Relaxed structures from a DFT study of Co(CH2CHCH2)(CO)3 adsorbed on Al/Co-terminated CoAl(110) precovered with 6.3 CH3 per nm²

They can include metastable forms and reference structures, such as a clean host or a free molecule. Learned potentials proposed many of the starting structures, and made any amorphous part.

A slab (Al56C10Co56H30), relaxed in rev-vdW-DF2 with the first 56 atoms held:
152
Lattice="13.9062 0 0 -4.6354 11.472 0 0 0 22.5" pbc="T T F"
Al 0 0 6
Al 6.953 0 6
Co 4.635 0.819 6
Co 11.589 0.819 6
Al 2.318 1.639 6
Al 9.271 1.639 6
Co 0 2.458 6
Co 6.953 2.458 6
Al 4.635 3.278 6
Al 11.589 3.278 6
Co 2.318 4.097 6
Co 9.271 4.097 6
Al 0 4.917 6
Al 6.953 4.917 6
Co -2.318 5.736 6
Co 4.635 5.736 6
Al 2.318 6.555 6
Al 9.271 6.555 6
Co 0 7.375 6
Co 6.953 7.375 6
Al -2.318 8.194 6
Al 4.635 8.194 6
Co 2.318 9.014 6
Co 9.271 9.014 6
Al 0 9.833 6
Al 6.953 9.833 6
Co -2.318 10.653 6
Co 4.635 10.653 6
Al 3.477 0 8.007
Al 10.43 0 8.007
Co 1.159 0.819 8.007
Co 8.112 0.819 8.007
Al 5.794 1.639 8.007
Al 12.747 1.639 8.007
Co 3.477 2.458 8.007
Co 10.43 2.458 8.007
Al 1.159 3.278 8.007
Al 8.112 3.278 8.007
Co -1.159 4.097 8.007
Co 5.794 4.097 8.007
Al 3.477 4.917 8.007
Al 10.43 4.917 8.007
Co 1.159 5.736 8.007
Co 8.112 5.736 8.007
Al -1.159 6.555 8.007
Al 5.794 6.555 8.007
Co 3.477 7.375 8.007
Co 10.43 7.375 8.007
Al 1.159 8.194 8.007
Al 8.112 8.194 8.007
Co -1.159 9.014 8.007
Co 5.794 9.014 8.007
Al -3.477 9.833 8.007
Al 3.477 9.833 8.007
Co 1.159 10.653 8.007
Co 8.112 10.653 8.007
Co 4.63 0.842 9.992
Co 11.582 0.842 9.992
Al 2.315 1.637 10.044
Al 9.268 1.64 10.045
Co 0.007 2.44 9.997
Co 6.956 2.44 9.996
Al 4.646 3.292 10.047
Al 11.602 3.294 10.043
Co 2.32 4.102 9.989
Co 9.275 4.105 9.991
Al 0 4.915 9.994
Al 6.952 4.914 9.994
Co -2.323 5.748 10.001
Co 4.633 5.75 9.995
Al 2.318 6.549 10.044
Al 9.27 6.548 10.046
Co 0.001 7.374 9.997
Co 6.954 7.375 9.996
Al -2.315 8.2 10.046
Al 4.639 8.204 10.044
Co 2.328 9 10.002
Co 9.28 8.999 10.002
Al 0.002 9.835 9.991
Al 6.954 9.836 9.991
Co -2.324 10.641 9.99
Co 4.629 10.645 9.992
Al 2.303 11.457 10.04
Al 9.256 11.455 10.037
Al 3.424 0.07 11.989
Al 10.377 0.083 11.998
Co 1.078 0.754 12.038
Co 8.03 0.765 12.044
Al 1.214 3.199 12.019
Al 8.158 3.2 12.005
Co -1.045 4.135 11.993
Co 5.895 4.14 11.996
Al 3.469 4.922 12.041
Co 1.105 5.65 11.979
Co 8.051 5.651 11.979
Al -1.191 6.604 12.026
Al 5.762 6.609 12.025
Al 1.196 8.15 12.023
Al 8.149 8.151 12.023
Co -1.095 9.095 11.975
Co 5.856 9.103 11.976
Co 1.045 10.627 11.986
Co 7.998 10.628 11.984
Al 12.744 1.645 12.06
Al 5.782 1.652 12.067
Co 3.515 2.494 12.061
Co 10.495 2.514 12.051
Al 10.416 4.914 12.067
Co 3.481 7.382 12.076
Co 10.432 7.374 12.081
Al -3.464 9.833 12.079
Al 3.489 9.84 12.08
C -0.299 5.402 13.613
C 6.642 5.406 13.612
C 0.306 9.361 13.61
C 7.262 9.364 13.609
H 0.799 5.472 13.886
H 7.737 5.466 13.891
H -0.786 9.296 13.896
H 6.17 9.3 13.894
C 8.218 0.022 13.97
C 3.205 2.991 14.033
C 10.308 3.161 14.002
H -0.645 4.43 14.04
H 6.287 4.428 14.024
H 0.658 10.343 14.014
H 7.613 10.345 14.014
C -3.38 11.456 13.956
C 3.549 7.257 14.12
C 10.471 7.302 14.128
H -0.801 6.186 14.218
H 6.137 6.183 14.222
H 0.819 8.59 14.223
H 7.775 8.593 14.221
H 10.346 4.224 14.324
H -3.501 10.394 14.272
H 3.486 10.43 14.284
H 2.215 0.299 14.401
H 9.172 0.359 14.412
H 9.374 2.765 14.435
H 2.174 2.872 14.411
H 3.56 3.966 14.415
H 0.447 0.512 14.483
H 7.399 0.535 14.496
H 3.818 2.228 14.54
H 11.154 2.681 14.518
H 3.865 6.275 14.514
H 10.932 6.386 14.536
H 4.239 8.003 14.546
H 9.456 7.333 14.556
H 2.555 7.441 14.561
H -2.871 8.147 14.553

A slab (Al56C10Co56H30), relaxed in rev-vdW-DF2 with the first 56 atoms held:
152
Lattice="13.9062 0 0 -4.6354 11.472 0 0 0 22.5" pbc="T T F"
Al 0 0 6
Al 6.953 0 6
Co 4.635 0.819 6
Co 11.589 0.819 6
Al 2.318 1.639 6
Al 9.271 1.639 6
Co 0 2.458 6
Co 6.953 2.458 6
Al 4.635 3.278 6
Al 11.589 3.278 6
Co 2.318 4.097 6
Co 9.271 4.097 6
Al 0 4.917 6
Al 6.953 4.917 6
Co -2.318 5.736 6
Co 4.635 5.736 6
Al 2.318 6.555 6
Al 9.271 6.555 6
Co 0 7.375 6
Co 6.953 7.375 6
Al -2.318 8.194 6
Al 4.635 8.194 6
Co 2.318 9.014 6
Co 9.271 9.014 6
Al 0 9.833 6
Al 6.953 9.833 6
Co -2.318 10.653 6
Co 4.635 10.653 6
Al 3.477 0 8.007
Al 10.43 0 8.007
Co 1.159 0.819 8.007
Co 8.112 0.819 8.007
Al 5.794 1.639 8.007
Al 12.747 1.639 8.007
Co 3.477 2.458 8.007
Co 10.43 2.458 8.007
Al 1.159 3.278 8.007
Al 8.112 3.278 8.007
Co -1.159 4.097 8.007
Co 5.794 4.097 8.007
Al 3.477 4.917 8.007
Al 10.43 4.917 8.007
Co 1.159 5.736 8.007
Co 8.112 5.736 8.007
Al -1.159 6.555 8.007
Al 5.794 6.555 8.007
Co 3.477 7.375 8.007
Co 10.43 7.375 8.007
Al 1.159 8.194 8.007
Al 8.112 8.194 8.007
Co -1.159 9.014 8.007
Co 5.794 9.014 8.007
Al -3.477 9.833 8.007
Al 3.477 9.833 8.007
Co 1.159 10.653 8.007
Co 8.112 10.653 8.007
Co 4.638 0.833 10.007
Co 11.591 0.838 10.011
Co -0.003 2.449 9.985
Co 6.96 2.442 9.99
Al 4.652 3.287 10.031
Al 11.605 3.294 10.032
Co 2.332 4.1 9.99
Co 9.28 4.089 9.998
Al 0.003 4.918 9.982
Al 6.956 4.912 9.985
Co 4.625 5.739 10.001
Co 11.578 5.754 9.995
Al 2.319 6.541 10.042
Al 9.271 6.541 10.038
Co -0.003 7.378 9.996
Co 6.966 7.374 9.991
Al -2.32 8.203 10.041
Al 4.638 8.2 10.046
Co 2.318 8.994 9.989
Co 9.269 8.996 9.99
Al -0.007 9.836 9.997
Al 6.95 9.839 9.999
Co -2.329 10.663 10.007
Co 4.626 10.662 10.006
Al 2.305 11.453 10.034
Al 9.258 11.458 10.04
Al 2.325 1.634 10.053
Al 9.278 1.634 10.054
Al 3.435 0.08 12.047
Al 10.385 0.098 12.049
Co 3.607 2.513 12.048
Co 10.545 2.534 12.047
Al 1.225 3.191 11.963
Al 8.158 3.199 11.986
Co -1.029 4.115 11.957
Co 5.891 4.15 11.966
Co 1.109 5.634 11.973
Co 8.025 5.694 11.976
Al -1.185 6.585 12.019
Al 5.765 6.619 11.997
Al 1.198 8.12 12.014
Al 8.148 8.126 12.042
Co -1.101 9.084 11.994
Co 5.854 9.112 11.997
Al -3.476 9.782 12.038
Al 3.484 9.779 12.041
Co 1.073 10.567 11.987
Co 8.023 10.577 11.992
Co 1.091 0.732 12.055
Co 8.027 0.727 12.051
Al 5.833 1.613 12.073
Al 12.794 1.625 12.091
Al 3.473 4.898 12.107
Al 10.434 4.914 12.062
Co 3.482 7.347 12.077
Co 10.437 7.348 12.059
C 7.303 4.429 13.568
C -0.292 5.38 13.606
C 0.314 9.329 13.605
C 7.286 9.37 13.622
H 7.778 5.438 13.818
H 0.792 5.436 13.913
H -0.784 9.248 13.882
H 6.197 9.288 13.915
C 7.336 1.037 13.972
C 0.399 1.183 13.961
C 3.56 3.32 13.962
C 10.507 3.341 13.954
H -0.653 4.394 13.986
H 6.287 4.479 14.021
H 0.648 10.303 14.034
H 7.632 10.35 14.033
C 10.354 7.579 14.096
C 3.342 7.667 14.1
H 7.861 3.7 14.185
H 10.259 4.389 14.25
H -0.815 6.145 14.218
H 0.82 8.551 14.212
H 7.801 8.595 14.224
H 13.247 1.337 14.275
H 6.447 1.632 14.283
H 3.363 4.376 14.268
H 7.196 0.057 14.449
H 0.941 2.033 14.409
H 2.751 2.748 14.444
H 11.473 3.144 14.438
H 0.703 0.268 14.493
H 8.189 1.53 14.468
H 9.748 2.727 14.466
H 4.503 3.064 14.466
H 9.586 6.922 14.537
H 2.547 7.048 14.548
H -2.586 7.297 14.544
H 4.297 7.35 14.545
H 10.147 8.6 14.47
H 3.177 8.702 14.455

A slab (Al56C10Co56H30), relaxed in rev-vdW-DF2 with the first 56 atoms held:
152
Lattice="13.9062 0 0 -4.6354 11.472 0 0 0 22.5" pbc="T T F"
Al 0 0 6
Al 6.953 0 6
Co 4.635 0.819 6
Co 11.589 0.819 6
Al 2.318 1.639 6
Al 9.271 1.639 6
Co 0 2.458 6
Co 6.953 2.458 6
Al 4.635 3.278 6
Al 11.589 3.278 6
Co 2.318 4.097 6
Co 9.271 4.097 6
Al 0 4.917 6
Al 6.953 4.917 6
Co -2.318 5.736 6
Co 4.635 5.736 6
Al 2.318 6.555 6
Al 9.271 6.555 6
Co 0 7.375 6
Co 6.953 7.375 6
Al -2.318 8.194 6
Al 4.635 8.194 6
Co 2.318 9.014 6
Co 9.271 9.014 6
Al 0 9.833 6
Al 6.953 9.833 6
Co -2.318 10.653 6
Co 4.635 10.653 6
Al 3.477 0 8.007
Al 10.43 0 8.007
Co 1.159 0.819 8.007
Co 8.112 0.819 8.007
Al 5.794 1.639 8.007
Al 12.747 1.639 8.007
Co 3.477 2.458 8.007
Co 10.43 2.458 8.007
Al 1.159 3.278 8.007
Al 8.112 3.278 8.007
Co -1.159 4.097 8.007
Co 5.794 4.097 8.007
Al 3.477 4.917 8.007
Al 10.43 4.917 8.007
Co 1.159 5.736 8.007
Co 8.112 5.736 8.007
Al -1.159 6.555 8.007
Al 5.794 6.555 8.007
Co 3.477 7.375 8.007
Co 10.43 7.375 8.007
Al 1.159 8.194 8.007
Al 8.112 8.194 8.007
Co -1.159 9.014 8.007
Co 5.794 9.014 8.007
Al -3.477 9.833 8.007
Al 3.477 9.833 8.007
Co 1.159 10.653 8.007
Co 8.112 10.653 8.007
Co 4.645 0.821 9.991
Co 11.581 0.836 9.999
Al 9.272 1.631 10.046
Co -0.007 2.454 9.988
Co 6.954 2.454 9.989
Al 4.645 3.294 10.039
Al 11.595 3.285 10.045
Co 2.332 4.084 9.993
Co 9.275 4.086 9.989
Al -0.002 4.917 9.991
Al 6.953 4.916 9.992
Co -2.326 5.758 10
Co 4.633 5.751 9.995
Al 2.309 6.544 10.048
Al 9.263 6.539 10.032
Co -0.002 7.38 9.995
Co 6.943 7.377 9.997
Al 4.64 8.197 10.045
Co 2.332 8.992 10.001
Co 9.265 9.01 9.988
Al 0.015 9.84 10.038
Al 6.952 9.839 9.989
Co -2.315 10.65 10.009
Co 4.637 10.651 9.998
Al 2.323 11.464 9.989
Al 9.261 11.462 10.037
Al 2.323 1.626 10.051
Al -2.321 8.203 10.056
Al 3.491 0.041 12.045
Al 10.397 0.043 12.031
Co 1.121 0.741 12.04
Co 8.002 0.749 11.994
Al 5.748 1.723 12.039
Co 3.505 2.51 12.049
Al 1.2 3.195 11.995
Al 8.17 3.174 12.022
Co -1.057 4.107 11.976
Co 5.893 4.173 11.991
Al 3.475 4.94 12.045
Al 10.431 4.876 12.043
Co 1.073 5.648 11.99
Co 8.069 5.603 11.979
Al -1.189 6.604 12.03
Al 5.759 6.625 12.046
Co 10.404 7.304 12.033
Al 8.174 8.102 12.028
Co 5.92 9.054 11.989
Al -3.478 9.778 12.047
Al 3.526 9.771 12.034
Co 8.065 10.552 11.969
Co 1.217 10.751 11.968
Al 12.788 1.626 12.069
Co 10.491 2.444 12.08
Co 3.434 7.365 12.068
Al 1.144 8.194 12.05
Co -1.089 9.076 12.053
C -0.315 5.36 13.609
C 6.635 5.38 13.616
C 6.637 10.3 13.619
C 2.652 10.993 13.628
H -0.799 4.357 13.845
H 7.731 5.462 13.889
H 7.722 10.375 13.92
H 1.559 10.89 13.894
C 0.505 1.248 13.954
C 3.989 2.005 13.992
H 6.294 4.408 14.046
C 9.863 7.776 13.975
C -0.48 8.76 13.993
H 6.288 9.313 14.015
H 7.612 0.486 14.08
C 10.416 2.624 14.121
H 0.698 5.309 14.07
C 3.509 7.123 14.104
H -0.882 6.093 14.216
H 6.13 6.165 14.217
H 3.166 10.199 14.212
H 6.108 11.072 14.216
H -0.545 1.381 14.294
H 8.808 7.883 14.309
H 0.433 8.207 14.307
H 3.491 1.101 14.388
H 5.037 1.95 14.351
H 1.048 2.112 14.377
H 10.384 8.657 14.393
H 0.854 0.345 14.481
H 9.406 2.443 14.523
H 3.549 2.872 14.514
H 10.751 3.6 14.512
H 3.766 6.114 14.478
H 10.235 6.887 14.51
H 2.529 7.359 14.549
H 4.246 7.817 14.54
H -1.318 8.229 14.475
H -0.389 9.748 14.466
H 11.078 1.869 14.582

A slab (Al56C10Co56H30), relaxed in rev-vdW-DF2 with the first 56 atoms held:
152
Lattice="13.9062 0 0 -4.6354 11.472 0 0 0 22.5" pbc="T T F"
Al 0 0 6
Al 6.953 0 6
Co 4.635 0.819 6
Co 11.589 0.819 6
Al 2.318 1.639 6
Al 9.271 1.639 6
Co 0 2.458 6
Co 6.953 2.458 6
Al 4.635 3.278 6
Al 11.589 3.278 6
Co 2.318 4.097 6
Co 9.271 4.097 6
Al 0 4.917 6
Al 6.953 4.917 6
Co -2.318 5.736 6
Co 4.635 5.736 6
Al 2.318 6.555 6
Al 9.271 6.555 6
Co 0 7.375 6
Co 6.953 7.375 6
Al -2.318 8.194 6
Al 4.635 8.194 6
Co 2.318 9.014 6
Co 9.271 9.014 6
Al 0 9.833 6
Al 6.953 9.833 6
Co -2.318 10.653 6
Co 4.635 10.653 6
Al 3.477 0 8.007
Al 10.43 0 8.007
Co 1.159 0.819 8.007
Co 8.112 0.819 8.007
Al 5.794 1.639 8.007
Al 12.747 1.639 8.007
Co 3.477 2.458 8.007
Co 10.43 2.458 8.007
Al 1.159 3.278 8.007
Al 8.112 3.278 8.007
Co -1.159 4.097 8.007
Co 5.794 4.097 8.007
Al 3.477 4.917 8.007
Al 10.43 4.917 8.007
Co 1.159 5.736 8.007
Co 8.112 5.736 8.007
Al -1.159 6.555 8.007
Al 5.794 6.555 8.007
Co 3.477 7.375 8.007
Co 10.43 7.375 8.007
Al 1.159 8.194 8.007
Al 8.112 8.194 8.007
Co -1.159 9.014 8.007
Co 5.794 9.014 8.007
Al -3.477 9.833 8.007
Al 3.477 9.833 8.007
Co 1.159 10.653 8.007
Co 8.112 10.653 8.007
Co 4.638 0.833 10.008
Co 11.591 0.838 10.011
Co -0.004 2.449 9.986
Co 6.96 2.442 9.99
Al 4.652 3.287 10.031
Al 11.605 3.294 10.032
Co 2.332 4.1 9.99
Co 9.28 4.089 9.998
Al 0.003 4.918 9.982
Al 6.956 4.912 9.984
Co 4.625 5.739 10
Co 11.578 5.754 9.995
Al 2.319 6.541 10.042
Al 9.271 6.541 10.038
Co -0.003 7.378 9.996
Co 6.966 7.375 9.991
Al -2.32 8.203 10.041
Al 4.638 8.2 10.045
Co 2.318 8.995 9.989
Co 9.269 8.995 9.99
Al -0.007 9.836 9.997
Al 6.949 9.839 9.999
Co -2.329 10.663 10.007
Co 4.626 10.662 10.006
Al 2.305 11.453 10.034
Al 9.257 11.457 10.039
Al 2.324 1.634 10.053
Al 9.278 1.634 10.054
Al 3.433 0.08 12.049
Al 10.385 0.098 12.049
Co 3.605 2.513 12.049
Co 10.545 2.534 12.047
Al 1.225 3.191 11.963
Al 8.158 3.2 11.985
Co -1.029 4.115 11.958
Co 5.891 4.151 11.965
Co 1.109 5.635 11.972
Co 8.024 5.694 11.976
Al -1.185 6.585 12.019
Al 5.765 6.618 11.997
Al 1.198 8.12 12.014
Al 8.148 8.126 12.042
Co -1.101 9.084 11.994
Co 5.854 9.112 11.997
Al -3.475 9.781 12.037
Al 3.484 9.779 12.041
Co 1.073 10.568 11.987
Co 8.023 10.576 11.991
Co 1.087 0.729 12.056
Co 8.027 0.727 12.051
Al 5.832 1.614 12.073
Al 12.794 1.626 12.092
Al 3.473 4.899 12.106
Al 10.434 4.914 12.062
Co 3.482 7.347 12.077
Co 10.438 7.348 12.059
C 7.302 4.429 13.567
C -0.292 5.38 13.606
C 0.314 9.329 13.605
C 7.286 9.37 13.622
H 7.775 5.437 13.819
H 0.792 5.436 13.914
H -0.785 9.246 13.881
H 6.196 9.286 13.913
C 7.332 1.038 13.971
C 0.386 1.157 13.963
C 3.551 3.326 13.96
C 10.506 3.343 13.953
H -0.652 4.394 13.986
H 6.285 4.476 14.019
H 0.646 10.302 14.036
H 7.63 10.348 14.036
C 10.355 7.581 14.096
C 3.343 7.664 14.1
H 7.861 3.698 14.184
H 10.26 4.391 14.249
H -0.816 6.144 14.218
H 0.82 8.551 14.212
H 7.8 8.592 14.224
H 13.241 1.365 14.271
H 6.446 1.639 14.282
H 3.373 4.386 14.262
H 7.187 0.059 14.449
H 0.967 1.975 14.421
H 2.729 2.771 14.443
H 11.471 3.144 14.439
H 0.635 0.224 14.491
H 8.188 1.528 14.465
H 9.746 2.73 14.466
H 4.488 3.054 14.468
H 9.589 6.923 14.537
H 2.552 7.04 14.548
H -2.584 7.299 14.544
H 4.3 7.351 14.545
H 10.148 8.601 14.47
H 3.173 8.697 14.457

A slab (Al56C16Co57H35O3, net moment 0.1 μB), relaxed in rev-vdW-DF2 with the first 56 atoms held:
167
Lattice="13.9062 0 0 -4.6354 11.472 0 0 0 27.5" pbc="T T F"
Al 0 0 6
Al 6.953 0 6
Co 4.635 0.819 6
Co 11.589 0.819 6
Al 2.318 1.639 6
Al 9.271 1.639 6
Co 0 2.458 6
Co 6.953 2.458 6
Al 4.635 3.278 6
Al 11.589 3.278 6
Co 2.318 4.097 6
Co 9.271 4.097 6
Al 0 4.917 6
Al 6.953 4.917 6
Co -2.318 5.736 6
Co 4.635 5.736 6
Al 2.318 6.555 6
Al 9.271 6.555 6
Co 0 7.375 6
Co 6.953 7.375 6
Al -2.318 8.194 6
Al 4.635 8.194 6
Co 2.318 9.014 6
Co 9.271 9.014 6
Al 0 9.833 6
Al 6.953 9.833 6
Co -2.318 10.653 6
Co 4.635 10.653 6
Al 3.477 0 8.007
Al 10.43 0 8.007
Co 1.159 0.819 8.007
Co 8.112 0.819 8.007
Al 5.794 1.639 8.007
Al 12.747 1.639 8.007
Co 3.477 2.458 8.007
Co 10.43 2.458 8.007
Al 1.159 3.278 8.007
Al 8.112 3.278 8.007
Co -1.159 4.097 8.007
Co 5.794 4.097 8.007
Al 3.477 4.917 8.007
Al 10.43 4.917 8.007
Co 1.159 5.736 8.007
Co 8.112 5.736 8.007
Al -1.159 6.555 8.007
Al 5.794 6.555 8.007
Co 3.477 7.375 8.007
Co 10.43 7.375 8.007
Al 1.159 8.194 8.007
Al 8.112 8.194 8.007
Co -1.159 9.014 8.007
Co 5.794 9.014 8.007
Al -3.477 9.833 8.007
Al 3.477 9.833 8.007
Co 1.159 10.653 8.007
Co 8.112 10.653 8.007
Co 4.643 0.8 10.001
Co 11.586 0.793 9.985
Al 9.271 1.64 9.997
Al 2.327 1.658 10.035
Co -0.012 2.48 10.001
Co 6.958 2.457 10
Al 4.64 3.27 9.994
Al 11.57 3.264 10.03
Co 2.307 4.109 10.004
Co 9.273 4.113 10.01
Al 6.962 4.913 10.047
Co 4.641 5.723 9.993
Co 11.579 5.736 9.986
Al 2.321 6.561 10.038
Al 9.284 6.571 10.039
Co 0.013 7.373 9.992
Co 6.963 7.362 9.995
Al -2.319 8.203 9.992
Al 4.64 8.185 9.981
Co 2.317 9.003 9.988
Co 9.263 9.035 10.006
Al -0.01 9.823 10.041
Al 6.951 9.811 10.039
Co -2.336 10.675 10.003
Co 4.65 10.65 9.985
Al 2.32 11.468 10.041
Al 0.001 0.014 10.055
Al -0.004 4.909 10.055
Co 1.248 0.9 12.029
Co 8.186 0.905 12.001
Al 5.858 1.554 12.038
Al 12.735 1.584 12
Co 10.34 2.375 11.989
Co 3.596 2.487 11.98
Al 8.069 3.367 12.047
Co -1.232 4.006 12.023
Co 5.726 4.015 12.002
Al 3.439 4.957 12.018
Al -1.106 6.478 11.981
Al 5.835 6.487 12.002
Co 10.548 7.394 11.973
Co 3.537 7.452 11.958
Co -1.226 8.931 11.982
Co 5.691 8.949 11.972
Al 3.44 9.904 11.974
Al 5.826 11.391 12.047
Al -1.157 11.466 12.05
Al 1.138 3.281 12.092
Al 10.472 4.899 12.093
Co 1.194 5.758 12.082
Co 8.208 5.796 12.056
Al 1.179 8.206 12.085
Al 8.109 8.182 12.065
Al -3.498 9.9 12.058
Co 1.1 10.6 12.054
Co 8.094 10.603 12.063
C 9.612 1.175 13.629
C 4.296 3.759 13.606
C 4.954 7.696 13.584
C -2.625 8.633 13.616
H 8.523 1.092 13.922
C 1.184 1.768 13.924
H 5.391 3.854 13.889
H -3.041 7.632 13.92
H 3.859 7.647 13.863
H 9.956 2.155 14.041
H 3.975 2.773 14.02
C 12.016 4.4 13.951
C 8.142 6.555 13.983
H -1.579 8.651 14.011
H 5.312 8.679 13.983
C 1.302 9.79 13.962
C 1.286 5.808 14.124
C 7.96 10.754 14.097
H 10.127 0.399 14.23
H 1.076 2.837 14.225
H 3.774 4.519 14.223
H 5.45 6.924 14.207
H -3.171 9.381 14.228
H 10.971 4.598 14.284
H 7.919 7.608 14.277
H 1.211 8.722 14.265
H 0.321 1.278 14.404
H 2.097 1.438 14.434
H -1.293 5.212 14.398
H 2.259 10.115 14.406
H 12.326 0.285 14.476
H 12.281 3.46 14.464
H 7.365 5.955 14.483
H 2.253 6.152 14.523
H 9.103 6.331 14.469
H 0.524 6.493 14.537
H 7.228 10.05 14.526
H 0.478 10.29 14.491
H 8.938 10.52 14.547
H 1.079 4.824 14.575
H 6.182 0.969 15.017
H 6.609 2.688 15.536
C 6.417 1.656 15.834
O -1.654 10.99 16.051
C 3.795 0.204 16.499
H 1.696 10.587 16.706
C 6.966 1.168 17.042
O 3.978 4 17.03
C 4.372 2.922 17.154
Co 4.975 1.276 17.327
C 1.906 11.352 17.454
H 7.544 1.815 17.704
H 2.191 10.981 18.439
C 4.68 1.15 19.063
O 4.482 1.051 20.195

A slab (Al56C16Co57H35O3), relaxed in rev-vdW-DF2 with the first 56 atoms held:
167
Lattice="13.9062 0 0 -4.6354 11.472 0 0 0 27.5" pbc="T T F"
Al 0 0 6
Al 6.953 0 6
Co 4.635 0.819 6
Co 11.589 0.819 6
Al 2.318 1.639 6
Al 9.271 1.639 6
Co 0 2.458 6
Co 6.953 2.458 6
Al 4.635 3.278 6
Al 11.589 3.278 6
Co 2.318 4.097 6
Co 9.271 4.097 6
Al 0 4.917 6
Al 6.953 4.917 6
Co -2.318 5.736 6
Co 4.635 5.736 6
Al 2.318 6.555 6
Al 9.271 6.555 6
Co 0 7.375 6
Co 6.953 7.375 6
Al -2.318 8.194 6
Al 4.635 8.194 6
Co 2.318 9.014 6
Co 9.271 9.014 6
Al 0 9.833 6
Al 6.953 9.833 6
Co -2.318 10.653 6
Co 4.635 10.653 6
Al 3.477 0 8.007
Al 10.43 0 8.007
Co 1.159 0.819 8.007
Co 8.112 0.819 8.007
Al 5.794 1.639 8.007
Al 12.747 1.639 8.007
Co 3.477 2.458 8.007
Co 10.43 2.458 8.007
Al 1.159 3.278 8.007
Al 8.112 3.278 8.007
Co -1.159 4.097 8.007
Co 5.794 4.097 8.007
Al 3.477 4.917 8.007
Al 10.43 4.917 8.007
Co 1.159 5.736 8.007
Co 8.112 5.736 8.007
Al -1.159 6.555 8.007
Al 5.794 6.555 8.007
Co 3.477 7.375 8.007
Co 10.43 7.375 8.007
Al 1.159 8.194 8.007
Al 8.112 8.194 8.007
Co -1.159 9.014 8.007
Co 5.794 9.014 8.007
Al -3.477 9.833 8.007
Al 3.477 9.833 8.007
Co 1.159 10.653 8.007
Co 8.112 10.653 8.007
Co 4.639 0.833 9.998
Co 11.59 0.838 10.014
Co 6.956 2.445 9.996
Co -0.001 2.451 9.991
Al 4.648 3.287 10.046
Al 11.608 3.292 10.033
Co 2.334 4.095 9.991
Co 9.282 4.086 9.996
Al 0.008 4.917 9.986
Al 6.956 4.909 9.987
Co 4.628 5.746 9.999
Co 11.58 5.752 9.995
Al 2.322 6.544 10.044
Al 9.273 6.538 10.037
Co -0.004 7.374 9.995
Co 6.969 7.373 9.987
Al -2.322 8.199 10.041
Al 4.641 8.207 10.034
Co 2.318 9.002 9.992
Co 9.268 8.995 9.991
Al -0.008 9.833 9.991
Al 6.951 9.841 9.997
Co -2.332 10.659 10.001
Co 4.621 10.661 10.012
Al 2.302 11.456 10.033
Al 9.256 11.459 10.038
Al 2.322 1.632 10.053
Al 9.276 1.633 10.055
Al 3.432 0.064 12.022
Co 8.014 0.726 12.048
Co 10.548 2.528 12.046
Al 1.239 3.191 11.989
Al 8.162 3.198 11.987
Co -1.02 4.111 11.959
Co 5.869 4.159 11.979
Co 1.116 5.637 11.987
Co 8.031 5.684 11.973
Al -1.186 6.582 12.023
Al 5.785 6.614 11.997
Co 3.531 7.403 12.049
Al 1.19 8.117 11.997
Al 8.148 8.12 12.041
Co -1.109 9.079 11.989
Co 5.869 9.102 11.983
Al -3.478 9.778 12.036
Co 1.061 10.571 11.974
Co 8.027 10.58 11.992
Al 10.377 0.092 12.05
Co 1.091 0.726 12.05
Al 5.814 1.62 12.079
Al 12.797 1.625 12.096
Co 3.567 2.485 12.089
Al 3.482 4.931 12.076
Al 10.438 4.908 12.062
Co 10.432 7.341 12.061
Al 3.471 9.784 12.075
C 7.324 4.404 13.557
C -0.3 5.378 13.602
C 0.308 9.328 13.591
C 7.293 9.376 13.625
H 7.749 5.417 13.848
H 6.273 4.412 13.944
H 0.778 5.429 13.928
H -0.793 9.245 13.864
C 7.301 1.031 13.966
C 0.389 1.188 13.954
C 10.502 3.33 13.953
H -0.666 4.384 13.966
C 3.445 8.186 13.963
H 6.226 9.336 13.97
H 0.636 10.302 14.026
H 7.684 10.361 13.991
C 3.524 2.749 14.118
C 10.347 7.548 14.101
H 7.859 3.678 14.198
H 10.255 4.378 14.249
H -0.824 6.132 14.226
H 0.804 8.549 14.205
H 7.824 8.607 14.222
H 13.241 1.356 14.276
H 6.426 1.647 14.28
H 3.201 9.234 14.259
H 0.951 2.028 14.396
H 11.466 3.13 14.44
H 4.416 7.988 14.435
H 7.14 0.057 14.45
H 0.681 0.267 14.482
H 8.165 1.508 14.459
H 9.741 2.715 14.463
H 4.514 2.988 14.537
H 2.831 3.529 14.488
H 9.57 6.898 14.536
H 2.688 7.571 14.472
H 10.154 8.569 14.479
H 3.193 1.795 14.559
H -2.598 7.249 14.55
H 4.64 5.503 15.19
H 6.032 6.628 15.639
C 5.321 5.865 15.964
O 1.38 6.099 16.526
H 3.905 3.759 16.831
C 2.463 6.131 16.929
C 5.629 5.059 17.084
O 4.823 9.072 17.388
C 4.592 4.212 17.548
C 4.542 7.958 17.509
Co 4.109 6.257 17.634
H 6.545 5.21 17.659
H 4.718 3.669 18.485
C 3.979 6.198 19.395
O 3.881 6.149 20.543
